Relaxed point defects in LiVO3 (Pca21)

Each is one defect in a periodic cell, named by the atoms that it adds and removes. Nearby atoms may have rearranged, and its site needn't be the most stable one. Unless it was free, the lattice is the bulk crystal's, which may come from another functional.

One O vacancy (Li32O95V32, net moment 2 μB), relaxed in r2SCAN+U:
159
Lattice="0 5.7733 -8.596 0 -5.7733 -8.596 -18.9017 0 0" pbc="T T T"
V -18.452 -0.06 -16.647
V -9.001 0.055 -16.643
O -10.646 -0.006 -16.463
O -1.2 0 -16.478
O -17.674 -0.1 -15.193
O -8.23 0.079 -15.182
Li -11.726 -0.68 -15.001
Li -2.358 0.695 -15.04
O -3.476 -1.061 -14.917
O -12.914 1.01 -14.907
Li -16.535 -1.016 -13.651
O -5.925 -0.87 -13.659
O -15.35 1.026 -13.674
Li -7.181 0.864 -13.584
O -10.469 -1.371 -13.455
V -4.263 -0.954 -13.471
V -13.708 1.007 -13.462
O -1 1.354 -13.493
O -0.97 -1.482 -13.114
O -10.421 1.453 -13.077
O -3.696 0.574 -12.78
O -13.196 -0.46 -12.626
V -0.489 0.04 -12.358
O -13.175 2.362 -12.4
O -3.799 -2.233 -12.342
V -9.939 -0.065 -12.322
O -17.745 0.011 -12.15
Li -16.565 1.964 -12.169
O -8.288 -0.011 -12.131
O -6.091 1.872 -12.072
Li -7.127 -1.825 -12.007
O -15.587 -1.886 -11.852
V -13.926 -1.877 -11.801
V -4.443 1.865 -11.805
O -18.172 -3.127 -11.241
O -8.799 -2.584 -11.205
O -18.216 2.663 -11.245
O -8.687 3.023 -11.227
O -10.724 -0.079 -10.876
O -1.294 0.067 -10.921
Li -11.877 -4.123 -10.825
Li -2.564 -1.753 -10.765
Li -7.2 0.83 -10.761
Li -11.893 1.674 -10.82
Li -2.46 4.137 -10.796
Li -16.641 -0.667 -10.718
O -15.441 1.011 -10.606
O -6.036 -0.751 -10.48
O -13.455 3.989 -10.26
O -4.011 -3.892 -10.243
O -13.479 -1.765 -10.243
O -4.116 1.644 -10.223
V -18.619 -2.927 -9.692
O -1.376 -2.896 -9.666
V -9.218 -2.834 -9.654
V -18.664 2.845 -9.693
O -10.822 2.858 -9.653
V -9.164 2.906 -9.674
O -1.421 2.88 -9.657
O -10.875 -2.9 -9.619
Li -2.199 -4.766 -9.543
O -13.006 -4.736 -9.377
Li -2.405 0.934 -9.38
O -13.007 1.047 -9.366
Li -11.848 -0.997 -9.331
O -3.572 -1.017 -9.266
Li -11.823 4.741 -9.349
O -3.599 4.684 -9.328
V -14.648 -4.759 -9.165
O -8.484 -4.413 -9.182
O -17.88 -1.361 -9.189
V -14.651 1.014 -9.16
O -17.914 4.407 -9.181
O -8.417 1.362 -9.12
V -5.245 4.663 -9.097
V -5.221 -0.869 -9.04
O -17.92 -4.319 -8.788
O -17.931 1.461 -8.801
O -8.472 4.324 -8.806
O -8.512 -1.472 -8.709
V -4.636 -3.823 -8.593
O -5.745 -5.324 -8.481
O -15.152 -0.451 -8.315
O -15.154 5.315 -8.335
O -5.745 -2.335 -8.213
O -15.176 -3.407 -8.096
V -18.429 -0.057 -8.059
O -15.186 2.368 -8.098
V -8.993 0.063 -7.994
Li -11.824 -3.799 -7.868
O -1.175 -0.018 -7.878
O -5.662 0.488 -7.948
O -5.733 3.379 -7.872
Li -2.359 3.836 -7.853
O -10.643 0.041 -7.831
Li -11.796 1.963 -7.849
Li -2.363 -1.92 -7.744
O -12.764 3.876 -7.552
O -3.401 -3.822 -7.48
V -14.427 -1.877 -7.505
O -12.764 -1.882 -7.539
V -14.427 3.894 -7.514
O -3.316 1.922 -7.444
V -4.942 1.921 -7.202
O -0.672 -2.672 -6.967
O -0.688 3.105 -6.969
O -10.161 -3.148 -6.94
O -10.135 2.669 -6.925
Li -6.961 -1.688 -6.576
O -17.651 -0.085 -6.605
Li -16.468 -4.14 -6.543
O -8.229 0.097 -6.532
Li -16.466 1.654 -6.537
Li -7.037 4.172 -6.459
Li -11.724 -0.671 -6.387
Li -2.205 0.646 -6.397
O -12.898 1.031 -6.297
O -3.355 -0.966 -6.22
O -14.885 4 -5.96
O -14.884 -1.78 -5.949
O -5.247 1.883 -5.548
V -9.688 -2.953 -5.399
O -17.484 -2.928 -5.36
O -8.025 -2.93 -5.395
V -0.241 -2.872 -5.411
O -17.499 2.866 -5.361
V -9.7 2.85 -5.369
V -0.255 2.917 -5.412
O -8.041 2.911 -5.323
O -5.84 -1.128 -5.077
Li -16.524 -1.023 -5.062
O -15.337 1.05 -5.08
Li -7.152 1.013 -4.976
O -10.427 -1.391 -4.875
V -13.697 1.02 -4.856
O -1 1.353 -4.886
V -4.199 -1.037 -4.8
O -0.93 -1.469 -4.523
O -10.391 1.451 -4.475
O -13.194 -0.46 -4.037
O -3.779 0.36 -3.867
V -0.435 0.04 -3.776
O -13.165 2.366 -3.782
O -3.649 -2.399 -3.726
V -9.899 -0.08 -3.744
Li -7.051 -2.026 -3.601
O -17.691 0.016 -3.593
Li -16.539 1.969 -3.582
O -8.255 -0.071 -3.53
V -4.675 1.918 -3.444
O -15.586 -1.891 -3.245
V -13.925 -1.881 -3.217
O -6.287 1.914 -3.092
O -10.695 -0.119 -2.302
O -1.203 0.041 -2.313
Li -16.638 -0.67 -2.11
O -6.029 -1.25 -1.951
Li -7.181 0.5 -1.998
O -15.439 1.019 -2.015
